Relaxed structures from a DFT study of Ga on In's site at the coherent twin boundary on (111) in InP (F-43m); a rotation twin

They can include metastable forms, forms that only their symmetry keeps from distorting, and reference structures, such as a clean host or a free molecule. Many lattices were held, and may come from another functional. Learned potentials proposed many of the starting structures, and made any amorphous part.

A periodic cell with the fault and a point defect at one site (1 Ga, 119 In and 120 P atoms), relaxed in r2SCAN:
240
Lattice="12.6145 -7.283 0 0 14.566 0 0 0 34.3467" pbc="T T T"
In 6.311 -3.643 -0.001
In 10.523 -3.648 0.018
In 0.001 0 -0.001
In 4.205 0 -0.001
In 8.413 -0.003 -0.001
In 2.103 3.64 -0.001
In 6.298 3.635 0.018
In 10.509 3.64 -0.001
In 0.001 7.286 -0.002
In 4.205 7.286 -0.001
In 8.407 7.28 -0.001
In 2.103 10.936 0.018
P 10.535 -3.655 2.6
P 6.314 -3.645 2.574
P 0 -0.001 2.575
P 4.206 -0.001 2.575
P 8.416 -0.004 2.574
P 2.103 3.642 2.575
P 6.285 3.628 2.6
P 10.507 3.638 2.574
P 0.001 7.289 2.574
P 4.205 7.289 2.574
P 8.404 7.279 2.574
P 2.103 10.95 2.6
In 8.417 -4.859 3.434
In 6.311 -1.215 3.425
In 10.519 -1.218 3.434
In 8.404 2.424 3.434
In 2.103 6.072 3.425
In 6.302 6.065 3.434
In 10.51 6.068 3.425
In 0.001 9.718 3.434
In 4.205 9.717 3.434
In 2.103 -1.183 3.47
In 0.027 2.412 3.47
In 4.179 2.412 3.47
P 8.438 -4.868 6.008
P 6.314 -1.217 5.997
P 10.537 -1.231 6.008
P 8.383 2.415 6.008
P 2.103 6.076 5.997
P 6.283 6.052 6.008
P 10.507 6.066 5.997
P 0.004 9.741 6.008
P 4.202 9.741 6.008
P 2.103 -1.058 6.057
P 0.137 2.349 6.058
P 4.071 2.35 6.057
In 10.561 -6.076 6.862
In 4.188 -2.382 6.862
In 8.418 -2.432 6.86
Ga 2.104 1.214 6.858
In 6.26 1.207 6.862
In 10.513 1.214 6.859
In 0.031 4.817 6.862
In 4.176 4.818 6.862
In 8.403 4.851 6.86
In 2.103 8.506 6.86
In 6.308 8.497 6.859
In 0.019 12.184 6.862
P 2.103 1.214 9.273
P 10.515 -6.07 9.441
P 4.205 -2.424 9.441
P 8.41 -2.427 9.441
P 6.305 1.213 9.441
P 10.512 1.214 9.44
P 0.003 4.854 9.441
P 4.203 4.854 9.441
P 8.41 4.856 9.441
P 2.103 8.497 9.441
P 6.307 8.497 9.44
P 0 12.142 9.441
In 8.411 -4.856 10.294
In 2.103 -1.185 10.254
In 6.307 -1.214 10.297
In 10.514 -1.215 10.294
In 0.025 2.413 10.254
In 4.18 2.414 10.254
In 8.408 2.428 10.294
In 2.103 6.069 10.297
In 6.306 6.068 10.294
In 10.512 6.07 10.297
In 0.001 9.713 10.294
In 4.205 9.713 10.294
P 2.103 -1.198 12.836
P 0.013 2.421 12.837
P 4.192 2.42 12.837
P 8.412 -4.857 12.868
P 6.308 -1.214 12.871
P 10.515 -1.214 12.868
P 8.408 2.426 12.868
P 2.102 6.07 12.871
P 6.304 6.069 12.868
P 10.512 6.069 12.871
P -0.001 9.714 12.868
P 4.206 9.714 12.868
In 6.31 -3.642 13.728
In 10.524 -3.648 13.709
In 0.003 0.002 13.72
In 4.202 0.002 13.72
In 8.411 -0.002 13.728
In 2.102 3.639 13.72
In 6.295 3.635 13.709
In 10.509 3.642 13.728
In 0.001 7.286 13.727
In 4.204 7.286 13.727
In 8.408 7.281 13.727
In 2.103 10.939 13.709
P 6.308 -3.642 16.303
P 10.518 -3.644 16.289
P 0.001 0.001 16.296
P 4.204 0.001 16.296
P 8.411 -0.001 16.303
P 2.102 3.64 16.296
P 6.302 3.639 16.289
P 10.511 3.642 16.303
P 0 7.285 16.303
P 4.204 7.284 16.303
P 8.409 7.282 16.303
P 2.102 10.931 16.289
In 10.513 -6.069 17.157
In 4.204 -2.426 17.158
In 8.415 -2.431 17.155
In 2.102 1.214 17.159
In 6.306 1.214 17.158
In 10.512 1.214 17.162
In 0.001 4.855 17.157
In 4.204 4.855 17.158
In 8.404 4.852 17.155
In 2.102 8.503 17.155
In 6.307 8.497 17.162
In 0 12.14 17.158
P 10.513 -6.069 19.734
P 4.204 -2.427 19.735
P 8.412 -2.429 19.733
P 2.102 1.214 19.736
P 6.306 1.214 19.735
P 10.512 1.214 19.738
P 0 4.855 19.734
P 4.204 4.855 19.734
P 8.407 4.854 19.733
P 2.102 8.5 19.733
P 6.307 8.497 19.738
P 0 12.139 19.735
In 8.41 -4.856 20.596
In 2.102 -1.214 20.596
In 6.308 -1.215 20.592
In 10.512 -1.214 20.596
In 0 2.427 20.596
In 4.204 2.427 20.596
In 8.409 2.427 20.596
In 2.102 6.071 20.592
In 6.306 6.069 20.596
In 10.51 6.068 20.592
In 0 9.711 20.596
In 4.204 9.711 20.596
P 8.41 -4.856 23.171
P 2.102 -1.214 23.172
P 6.307 -1.214 23.169
P 10.512 -1.214 23.171
P 0 2.427 23.172
P 4.204 2.427 23.172
P 8.409 2.427 23.171
P 2.102 6.069 23.169
P 6.307 6.069 23.171
P 10.511 6.069 23.169
P 0 9.711 23.171
P 4.205 9.711 23.172
In 6.307 -3.641 24.035
In 10.512 -3.642 24.035
In 4.205 -0.001 24.036
In 8.409 -0.001 24.035
In 2.102 3.642 24.036
In 6.307 3.641 24.035
In 10.511 3.642 24.035
In 0 7.283 24.035
In 4.204 7.283 24.035
In 8.41 7.282 24.035
In 12.613 7.282 24.036
In 2.102 10.924 24.035
P 6.307 -3.641 26.618
P 10.512 -3.642 26.617
P 4.206 -0.001 26.619
P 8.409 -0.001 26.618
P 2.102 3.643 26.619
P 6.307 3.641 26.618
P 10.512 3.642 26.619
P 0.001 7.282 26.619
P 4.204 7.282 26.619
P 8.41 7.282 26.618
P 2.102 10.924 26.618
P -0.001 14.565 26.619
In 8.41 -4.855 27.476
In 2.103 -1.214 27.476
In 6.308 -1.215 27.481
In 10.512 -1.214 27.476
In 0 2.427 27.476
In 4.205 2.427 27.476
In 8.41 2.428 27.476
In 2.103 6.07 27.481
In 6.307 6.069 27.476
In 10.511 6.068 27.481
In 0 9.711 27.476
In 4.205 9.711 27.476
P 8.411 -4.856 30.052
P 2.103 -1.215 30.052
P 6.31 -1.216 30.058
P 10.513 -1.215 30.052
P 0 2.427 30.052
P 4.206 2.427 30.052
P 8.409 2.427 30.052
P 2.103 6.071 30.058
P 6.307 6.068 30.052
P 10.51 6.067 30.058
P 0.001 9.711 30.052
P 4.205 9.711 30.052
In 10.512 -6.069 30.914
In 4.205 -2.428 30.914
In 8.414 -2.43 30.917
In 2.103 1.213 30.909
In 6.308 1.214 30.914
In 10.512 1.213 30.908
In 0 4.855 30.913
In 4.206 4.855 30.914
In 8.406 4.853 30.917
In 2.103 8.501 30.917
In 6.308 8.496 30.908
In 0.001 12.138 30.914
P 4.207 -2.428 33.491
P 8.42 -2.434 33.495
P 2.103 1.213 33.485
P 6.308 1.212 33.491
P 10.513 1.213 33.484
P 8.4 4.849 33.496
P 0.001 4.856 33.491
P 4.205 4.856 33.491
P 2.103 8.507 33.496
P 6.308 8.496 33.484
P 10.512 8.495 33.491
P -0.001 12.138 33.491

A periodic cell with the fault and a point defect at one site (1 Ga, 119 In and 120 P atoms), relaxed in r2SCAN:
240
Lattice="12.6145 -7.283 0 0 14.566 0 0 0 34.3467" pbc="T T T"
In 6.309 -3.639 0.004
In 10.515 -3.643 0.004
In 0.001 0 -0.001
In 8.41 0 -0.001
In 10.511 3.64 0.004
In 0.003 7.282 0.004
In 4.206 7.282 -0.001
In 8.408 7.282 0.004
In 2.103 10.927 0.004
P 6.31 -3.636 2.581
P 10.518 -3.645 2.581
P 0.001 0 2.576
P 4.206 -0.003 2.57
P 8.412 0 2.576
P 2.101 3.643 2.57
P 6.312 3.643 2.57
P 10.509 3.638 2.581
P 0.007 7.281 2.581
P 4.206 7.284 2.576
P 8.406 7.281 2.582
P 2.103 10.93 2.582
In 8.411 -4.855 3.437
In 2.104 -1.206 3.444
In 6.309 -1.206 3.444
In 10.515 -1.215 3.433
In 0.008 2.424 3.444
In 4.207 2.428 3.411
In 8.405 2.424 3.444
In 2.111 6.066 3.444
In 6.302 6.066 3.444
In 10.512 6.068 3.433
In 0.002 9.711 3.437
In 4.207 9.712 3.433
P 8.411 -4.855 6.013
P 2.105 -1.198 6.022
P 6.308 -1.197 6.022
P 10.514 -1.214 6.007
P 0.016 2.421 6.022
P 4.207 2.428 5.98
P 8.397 2.421 6.022
P 2.118 6.06 6.022
P 6.296 6.06 6.022
P 10.513 6.069 6.007
P 0.002 9.711 6.013
P 4.207 9.712 6.007
In 10.518 -6.069 6.87
In 4.207 -2.426 6.867
In 8.409 -2.424 6.87
In 2.132 1.23 6.904
In 6.282 1.23 6.905
In 10.509 1.214 6.87
In 4.207 4.824 6.905
In 0.003 4.855 6.867
In 8.41 4.855 6.867
In 2.106 8.493 6.87
In 6.307 8.493 6.87
In 0.004 12.142 6.87
P 12.612 -2.425 9.447
P 8.415 4.858 9.447
P 4.206 12.134 9.447
P 10.54 -6.059 9.451
P 8.389 -2.409 9.451
P 10.486 1.224 9.451
P 2.24 1.293 9.499
P 6.171 1.294 9.5
P 4.206 4.697 9.5
P 2.108 8.469 9.451
P 6.303 8.469 9.451
P 0.023 12.157 9.451
In 8.41 -4.855 10.294
In 2.129 -1.174 10.299
In 6.282 -1.173 10.299
In 10.507 -1.21 10.301
In 0.049 2.43 10.299
Ga 4.204 2.427 10.301
In 8.362 2.43 10.299
In 2.125 6.027 10.299
In 6.286 6.026 10.299
In 10.519 6.073 10.301
In 0.001 9.711 10.294
In 4.206 9.704 10.301
P 4.205 2.428 12.704
P 8.41 -4.855 12.868
P 2.102 -1.21 12.871
P 6.308 -1.21 12.871
P 10.512 -1.213 12.874
P 0.003 2.426 12.871
P 8.407 2.426 12.871
P 2.106 6.068 12.871
P 6.305 6.068 12.871
P 10.513 6.07 12.874
P 0 9.711 12.868
P 4.205 9.711 12.874
In 6.308 -3.639 13.725
In 10.514 -3.643 13.725
In 0 0 13.73
In 4.205 0.028 13.685
In 8.41 0 13.73
In 2.127 3.628 13.685
In 6.283 3.627 13.685
In 10.511 3.64 13.725
In 0.002 7.282 13.725
In 4.205 7.283 13.73
In 8.408 7.282 13.725
In 2.102 10.927 13.725
P 6.308 -3.638 16.3
P 10.513 -3.644 16.3
P -0.001 0 16.305
P 4.204 0.016 16.268
P 8.409 0 16.305
P 2.115 3.634 16.268
P 6.293 3.634 16.268
P 10.509 3.639 16.3
P 0.002 7.283 16.3
P 4.204 7.284 16.305
P 8.406 7.283 16.3
P 2.1 10.927 16.3
In 4.204 -2.413 17.141
In 0.011 4.848 17.141
In 8.396 4.848 17.141
In 8.412 -2.428 17.16
In 2.104 1.215 17.152
In 6.303 1.215 17.153
In 10.513 1.212 17.16
In 4.204 4.852 17.153
In 12.611 4.855 17.16
In 2.102 8.499 17.16
In 6.305 8.5 17.16
In 10.509 8.495 17.16
P 4.203 -2.421 19.721
P 8.409 -2.428 19.736
P 2.102 1.214 19.729
P 6.304 1.214 19.729
P 10.512 1.213 19.736
P 0.004 4.852 19.721
P 4.203 4.853 19.729
P 8.402 4.852 19.721
P 12.612 4.855 19.736
P 2.101 8.498 19.736
P 6.305 8.498 19.736
P 10.509 8.496 19.736
In 8.408 -4.856 20.595
In 2.101 -1.213 20.59
In 6.305 -1.213 20.59
In 10.516 -1.217 20.588
In -0.001 2.427 20.59
In 4.203 2.427 20.593
In 8.407 2.427 20.59
In 12.613 2.427 20.595
In 2.102 6.068 20.59
In 6.305 6.068 20.59
In 10.505 6.066 20.588
In 4.203 9.717 20.588
P 8.408 -4.856 23.171
P 2.101 -1.214 23.166
P 6.305 -1.214 23.166
P 10.513 -1.216 23.165
P -0.001 2.427 23.166
P 4.203 2.427 23.168
P 8.407 2.427 23.166
P 12.613 2.427 23.171
P 2.101 6.068 23.166
P 6.305 6.068 23.166
P 10.508 6.067 23.165
P 4.203 9.713 23.165
In 6.305 -3.641 24.032
In 10.511 -3.642 24.032
In 4.203 -0.001 24.032
In 8.409 -0.001 24.029
In 2.101 3.641 24.032
In 6.305 3.641 24.032
In 10.509 3.641 24.032
In -0.001 7.282 24.032
In 4.203 7.284 24.029
In 8.407 7.282 24.032
In 12.611 7.282 24.029
In 2.101 10.925 24.032
P 12.613 -7.284 26.613
P 6.306 -3.642 26.615
P 10.511 -3.642 26.615
P 4.204 -0.001 26.615
P 8.409 -0.001 26.613
P 2.101 3.641 26.615
P 6.306 3.641 26.615
P 10.511 3.641 26.615
P -0.001 7.282 26.615
P 4.204 7.283 26.613
P 8.409 7.282 26.615
P 2.101 10.924 26.615
In 8.409 -4.856 27.473
In 2.101 -1.214 27.473
In 6.307 -1.214 27.473
In 10.511 -1.214 27.473
In -0.001 2.427 27.473
In 4.204 2.427 27.473
In 8.409 2.427 27.473
In 2.102 6.069 27.473
In 6.306 6.069 27.473
In 10.512 6.069 27.473
In -0.001 9.71 27.473
In 4.204 9.71 27.473
P 6.308 -1.215 30.05
P 10.511 -1.214 30.049
P -0.001 2.427 30.05
P 4.205 2.427 30.049
P 8.41 2.427 30.05
P 2.102 6.069 30.05
P 6.307 6.069 30.05
P 10.513 6.069 30.05
P 4.205 9.709 30.049
P 2.102 13.351 30.05
P 8.409 -4.856 30.05
P 0 9.71 30.05
In 10.511 -6.07 30.911
In 8.41 -2.429 30.911
In 2.102 1.213 30.908
In 6.307 1.213 30.908
In 10.513 1.213 30.911
In -0.001 4.855 30.908
In 4.205 4.855 30.908
In 8.411 4.855 30.908
In 2.102 8.497 30.911
In 6.308 8.497 30.911
In 0 12.137 30.911
In 4.205 12.137 30.908
P 8.412 -2.429 33.489
P 2.103 1.213 33.485
P 6.308 1.213 33.485
P 10.514 1.213 33.489
P -0.001 4.856 33.485
P 4.206 4.855 33.485
P 8.413 4.856 33.485
P 2.103 8.498 33.489
P 6.308 8.498 33.489
P 10.511 8.495 33.489
P -0.001 12.137 33.489
P 4.206 12.136 33.485
In 4.206 -0.003 34.341
In 2.101 3.643 34.341
In 6.31 3.643 34.341

A periodic cell with the fault and a point defect at one site (1 Ga, 119 In and 120 P atoms), relaxed in r2SCAN:
240
Lattice="12.6145 -7.283 0 0 14.566 0 0 0 34.3467" pbc="T T T"
In 6.307 -3.635 0
In 10.518 -3.644 0
In 4.205 0.031 0.038
In 2.129 3.626 0.038
In 6.28 3.626 0.039
In 10.506 3.639 0
In 0.006 7.279 0
In 8.404 7.279 0
In 2.103 10.932 0
P 10.538 -3.653 2.575
P 6.305 -3.614 2.575
P 8.413 -0.002 2.567
P 4.204 0.153 2.627
P 2.238 3.563 2.627
P 6.17 3.563 2.628
P 10.486 3.63 2.575
P 0.023 7.267 2.575
P 4.205 7.287 2.567
P 8.387 7.266 2.575
P 12.611 7.281 2.567
P 2.105 10.952 2.575
In 8.411 -4.856 3.423
In 2.122 -1.173 3.424
In 6.287 -1.172 3.424
In 10.518 -1.217 3.421
In 0.047 2.424 3.424
Ga 4.204 2.425 3.431
In 8.362 2.425 3.424
In 2.129 6.03 3.424
In 6.281 6.03 3.424
In 10.506 6.065 3.421
In 0 9.711 3.423
In 4.205 9.718 3.421
P 4.206 2.427 5.836
P 8.41 -4.856 5.996
P 2.104 -1.213 5.996
P 6.307 -1.213 5.995
P 10.513 -1.214 5.995
P 0.002 2.428 5.996
P 8.408 2.428 5.995
P 2.103 6.068 5.995
P 6.307 6.067 5.996
P 10.512 6.069 5.995
P 0 9.711 5.997
P 4.205 9.711 5.995
In 2.126 1.227 6.816
In 6.285 1.227 6.816
In 4.205 4.828 6.815
In 10.514 -6.07 6.855
In 4.206 -2.428 6.856
In 8.41 -2.426 6.856
In 10.511 1.213 6.856
In 0.001 4.855 6.856
In 8.41 4.855 6.856
In 2.104 8.496 6.856
In 6.306 8.496 6.856
In 0 12.14 6.856
P 10.515 -6.069 9.437
P 4.205 -2.429 9.436
P 8.409 -2.427 9.437
P 2.115 1.221 9.406
P 6.296 1.221 9.406
P 10.511 1.214 9.437
P 4.205 4.841 9.406
P -0.001 4.856 9.436
P 8.411 4.856 9.436
P 2.103 8.495 9.437
P 6.308 8.495 9.437
P 0.002 12.139 9.437
In 8.41 -4.856 10.293
In 2.105 -1.205 10.281
In 6.305 -1.205 10.281
In 10.512 -1.213 10.294
In 0.01 2.425 10.281
In 4.205 2.428 10.297
In 8.401 2.425 10.281
In 2.11 6.062 10.281
In 6.301 6.062 10.281
In 10.513 6.07 10.294
In 0 9.71 10.293
In 4.205 9.709 10.294
P 8.41 -4.855 12.868
P 2.103 -1.21 12.859
P 6.308 -1.21 12.859
P 10.513 -1.214 12.868
P 0.004 2.426 12.859
P 4.205 2.428 12.87
P 8.407 2.426 12.859
P 2.107 6.067 12.859
P 6.304 6.067 12.859
P 10.512 6.069 12.868
P 0.001 9.711 12.868
P 4.205 9.711 12.868
In 6.308 -3.638 13.722
In 10.516 -3.644 13.723
In 0.001 0 13.725
In 4.205 -0.001 13.725
In 8.41 0 13.725
In 2.102 3.642 13.725
In 6.309 3.642 13.725
In 10.509 3.639 13.723
In 0.004 7.281 13.722
In 4.205 7.283 13.725
In 8.407 7.281 13.722
In 2.103 10.928 13.723
P 6.308 -3.64 16.3
P 10.514 -3.642 16.3
P 0 0 16.301
P 4.205 0 16.302
P 8.41 0 16.301
P 2.103 3.642 16.302
P 6.308 3.642 16.302
P 10.511 3.641 16.3
P 0.002 7.282 16.3
P 4.205 7.283 16.301
P 8.409 7.282 16.3
P 2.103 10.926 16.3
In 10.511 -6.07 17.16
In 4.205 -2.428 17.162
In 8.411 -2.428 17.16
In 2.103 1.214 17.162
In 6.308 1.214 17.162
In 10.513 1.213 17.16
In 0 4.855 17.162
In 4.205 4.855 17.162
In 8.41 4.855 17.163
In 2.103 8.498 17.16
In 6.307 8.498 17.16
In -0.001 12.138 17.16
P 10.512 -6.069 19.737
P 4.205 -2.427 19.739
P 8.41 -2.428 19.737
P 2.103 1.214 19.738
P 6.308 1.214 19.738
P 10.513 1.214 19.737
P 0 4.855 19.739
P 4.205 4.855 19.739
P 8.41 4.855 19.739
P 2.103 8.497 19.737
P 6.308 8.497 19.737
P 0 12.138 19.737
In 8.41 -4.855 20.598
In 2.102 -1.214 20.598
In 6.308 -1.214 20.598
In 10.512 -1.214 20.598
In 0 2.427 20.598
In 4.205 2.428 20.599
In 8.41 2.427 20.598
In 2.103 6.07 20.598
In 6.307 6.07 20.598
In 10.512 6.069 20.598
In 0 9.711 20.598
In 4.205 9.71 20.598
P 8.41 -4.855 23.174
P 2.102 -1.213 23.175
P 6.308 -1.213 23.175
P 10.512 -1.214 23.174
P 0 2.427 23.175
P 4.205 2.428 23.175
P 8.41 2.427 23.175
P 2.103 6.07 23.175
P 6.306 6.07 23.175
P 10.512 6.069 23.174
P 0 9.711 23.174
P 4.205 9.71 23.174
In 6.307 -3.641 24.038
In 10.512 -3.641 24.038
In -0.001 -0.001 24.042
In 4.205 -0.001 24.038
In 8.41 -0.001 24.042
In 2.102 3.642 24.038
In 6.308 3.642 24.038
In 10.512 3.642 24.038
In 0 7.282 24.038
In 4.205 7.284 24.042
In 8.41 7.282 24.038
In 2.103 10.925 24.038
P 6.307 -3.641 26.621
P 10.513 -3.641 26.621
P 4.205 0 26.621
P 8.412 -0.001 26.627
P 2.102 3.642 26.621
P 6.308 3.642 26.622
P 10.511 3.642 26.621
P 0 7.282 26.621
P 4.205 7.286 26.627
P 8.409 7.282 26.621
P 12.612 7.282 26.626
P 2.103 10.925 26.621
In 8.41 -4.855 27.477
In 2.103 -1.214 27.481
In 6.307 -1.214 27.481
In 10.516 -1.216 27.485
In 0 2.428 27.481
In 4.205 2.428 27.477
In 8.41 2.428 27.482
In 2.102 6.069 27.481
In 6.308 6.069 27.482
In 10.509 6.067 27.485
In 0 9.711 27.477
In 4.205 9.715 27.485
P 8.41 -4.855 30.052
P 2.101 -1.214 30.058
P 6.308 -1.214 30.058
P 10.522 -1.219 30.063
P -0.001 2.427 30.058
P 4.205 2.428 30.053
P 8.41 2.427 30.058
P 2.103 6.07 30.058
P 6.306 6.07 30.058
P 10.502 6.064 30.063
P 0 9.711 30.052
P 4.205 9.722 30.063
In 4.205 -2.415 30.931
In 8.413 -2.428 30.912
In 2.103 1.215 30.914
In 6.306 1.215 30.914
In 10.514 1.212 30.912
In 0.01 4.85 30.932
In 8.399 4.85 30.932
In 4.205 4.855 30.914
In 12.611 4.855 30.912
In 2.103 8.501 30.912
In 6.306 8.5 30.912
In 10.51 8.495 30.912
P 4.205 -2.401 33.513
P 8.415 -2.43 33.487
P 2.102 1.214 33.489
P 6.307 1.214 33.489
P 10.517 1.211 33.488
P 0.023 4.842 33.513
P 8.386 4.842 33.514
P 4.205 4.856 33.489
P 12.609 4.853 33.487
P 2.103 8.503 33.487
P 6.307 8.503 33.487
P 10.507 8.494 33.487
In 8.412 -0.001 34.34
In 4.205 7.286 34.34
In 12.612 7.282 34.34

A periodic cell with the fault and a point defect at one site (1 Ga, 119 In and 120 P atoms), relaxed in r2SCAN:
240
Lattice="12.6145 -7.283 0 0 14.566 0 0 0 34.3467" pbc="T T T"
In 8.409 0 0.002
In 4.205 7.283 0.002
P 6.307 -3.641 2.574
P 10.512 -3.641 2.572
P 0 0.001 2.571
P 4.205 0.001 2.572
P 8.41 0 2.581
P 2.103 3.643 2.572
P 6.308 3.642 2.574
P 10.512 3.641 2.572
P 0 7.283 2.573
P 4.205 7.284 2.581
P 8.409 7.284 2.572
P 2.103 10.924 2.572
In 8.41 -4.855 3.432
In 2.103 -1.213 3.429
In 6.305 -1.214 3.437
In 10.514 -1.215 3.437
In 0 2.429 3.429
In 4.205 2.428 3.432
In 8.41 2.431 3.437
In 2.101 6.068 3.437
In 6.31 6.069 3.437
In 10.512 6.07 3.429
In 0 9.711 3.432
In 4.205 9.714 3.437
P 8.41 -4.855 6.008
P 2.101 -1.212 6.005
P 6.301 -1.214 6.014
P 10.517 -1.218 6.014
P 0 2.426 6.004
P 4.205 2.429 6.008
P 8.412 2.434 6.014
P 2.098 6.065 6.014
P 6.314 6.069 6.014
P 10.514 6.071 6.005
P 0 9.712 6.008
P 4.203 9.718 6.014
In 10.514 -6.069 6.869
In 4.195 -2.421 6.888
In 8.408 -2.426 6.87
In 2.101 1.214 6.869
In 6.309 1.216 6.87
In 10.513 1.212 6.87
In 0 4.845 6.888
In 4.207 4.857 6.87
In 8.42 4.862 6.888
In 2.102 8.496 6.87
In 6.306 8.499 6.87
In 0 12.141 6.869
P 10.511 -6.068 9.451
P 4.182 -2.414 9.476
P 8.404 -2.425 9.452
P 2.104 1.215 9.451
P 6.312 1.218 9.452
P 10.513 1.208 9.452
P 0 4.829 9.476
P 4.211 4.858 9.452
P 8.433 4.869 9.476
P 2.101 8.491 9.452
P 6.303 8.501 9.452
P 0 12.138 9.451
In 8.408 -4.854 10.304
In 2.075 -1.198 10.345
In 6.301 -1.21 10.309
In 10.512 -1.22 10.308
In 0 2.397 10.344
In 4.207 2.429 10.304
In 8.415 2.432 10.309
In 2.102 6.063 10.309
In 6.314 6.073 10.309
In 10.539 6.085 10.344
In 0 9.709 10.304
In 4.199 9.715 10.309
P 8.407 -4.853 12.876
P 6.281 -1.203 12.882
P 10.515 -1.241 12.882
P 1.967 -1.136 12.933
P 0 2.272 12.932
P 4.208 2.43 12.877
P 8.433 2.445 12.883
P 2.099 6.041 12.883
P 6.334 6.081 12.883
P 10.647 6.148 12.932
P 0 9.707 12.877
P 4.182 9.728 12.883
In 10.533 -3.683 13.732
In 6.301 -3.638 13.73
Ga 0 0 13.732
In 4.158 0.003 13.732
In 8.409 0 13.729
In 2.081 3.599 13.732
In 6.314 3.645 13.731
In 10.538 3.682 13.732
In 0 7.276 13.73
In 4.205 7.283 13.729
In 8.457 7.286 13.732
In 2.077 10.964 13.732
P 0.001 0 16.138
P 6.307 -3.642 16.305
P 10.515 -3.643 16.305
P 4.202 -0.002 16.304
P 8.41 0 16.303
P 2.1 3.64 16.304
P 6.308 3.641 16.305
P 10.512 3.644 16.304
P 0 7.283 16.305
P 4.205 7.283 16.303
P 8.412 7.281 16.305
P 2.103 10.927 16.305
In 10.537 -6.084 17.118
In 2.078 1.2 17.119
In 0 12.166 17.119
In 4.205 -2.428 17.163
In 8.411 -2.429 17.159
In 6.305 1.213 17.159
In 10.512 1.215 17.159
In 0 4.856 17.163
In 4.204 4.854 17.159
In 8.409 4.855 17.163
In 2.102 8.498 17.159
In 6.309 8.496 17.159
P 10.525 -6.078 19.702
P 4.205 -2.429 19.738
P 8.412 -2.429 19.734
P 2.089 1.205 19.703
P 6.305 1.211 19.734
P 10.511 1.216 19.734
P 0 4.855 19.737
P 4.202 4.854 19.734
P 8.409 4.854 19.737
P 2.103 8.499 19.734
P 6.309 8.494 19.734
P 0 12.153 19.702
In 8.422 -4.863 20.575
In 2.099 -1.213 20.586
In 6.308 -1.217 20.594
In 10.513 -1.212 20.594
In 0 2.424 20.586
In 4.192 2.42 20.575
In 8.407 2.426 20.594
In 2.101 6.071 20.594
In 6.305 6.066 20.594
In 10.515 6.07 20.586
In 0 9.724 20.575
In 4.207 9.709 20.594
P 8.415 -4.859 23.155
P 2.1 -1.214 23.162
P 6.308 -1.216 23.168
P 10.512 -1.214 23.168
P -0.001 2.425 23.162
P 4.199 2.423 23.155
P 8.408 2.426 23.168
P 2.102 6.069 23.168
P 6.306 6.067 23.168
P 10.513 6.069 23.162
P 0 9.716 23.155
P 4.205 9.709 23.168
In 6.312 -3.646 24.025
In 10.512 -3.643 24.028
In 4.203 -0.001 24.028
In 8.409 -0.001 24.032
In 2.101 3.639 24.028
In 6.301 3.637 24.025
In 10.512 3.642 24.028
In -0.001 7.288 24.025
In 4.204 7.282 24.032
In 8.41 7.282 24.028
In 2.102 10.925 24.028
In -0.001 14.565 24.029
P 6.309 -3.644 26.609
P 10.512 -3.643 26.611
P -0.001 -0.001 26.612
P 4.204 -0.001 26.611
P 8.409 -0.001 26.614
P 2.102 3.64 26.611
P 6.305 3.639 26.609
P 10.512 3.641 26.611
P -0.001 7.284 26.609
P 4.204 7.282 26.614
P 8.409 7.282 26.611
P 2.102 10.924 26.611
In 8.41 -4.857 27.471
In 2.102 -1.215 27.47
In 6.306 -1.216 27.469
In 10.513 -1.214 27.469
In 0 2.427 27.47
In 4.204 2.426 27.471
In 8.408 2.428 27.469
In 2.101 6.069 27.469
In 6.307 6.067 27.469
In 10.511 6.068 27.47
In 0 9.71 27.471
In 4.205 9.711 27.469
P 8.409 -4.856 30.047
P 2.102 -1.215 30.046
P 6.306 -1.215 30.045
P 10.512 -1.215 30.045
P -0.001 2.427 30.046
P 4.205 2.427 30.047
P 8.409 2.427 30.045
P 2.102 6.068 30.045
P 6.307 6.068 30.045
P 10.511 6.068 30.046
P -0.001 9.709 30.047
P 4.204 9.71 30.045
In 10.512 -6.07 30.906
In 4.205 -2.428 30.906
In 8.409 -2.427 30.906
In 2.102 1.213 30.906
In 6.308 1.213 30.906
In 10.511 1.213 30.906
In 0 4.855 30.906
In 4.205 4.856 30.906
In 8.409 4.855 30.906
In 2.103 8.496 30.906
In 6.306 8.496 30.906
In 0 12.138 30.906
P 10.512 -6.069 33.482
P 4.205 -2.428 33.483
P 8.409 -2.427 33.484
P 2.102 1.214 33.482
P 6.308 1.214 33.484
P 10.511 1.213 33.484
P 0 4.855 33.482
P 4.205 4.857 33.484
P 8.409 4.855 33.483
P 2.103 8.496 33.484
P 6.306 8.496 33.484
P 0 12.138 33.482
In 6.307 -3.641 34.343
In 10.512 -3.641 34.342
In 0 0 34.341
In 4.205 0 34.342
In 2.103 3.642 34.342
In 6.307 3.642 34.343
In 10.512 3.641 34.342
In 0 7.283 34.343
In 8.409 7.283 34.342
In 2.102 10.924 34.342
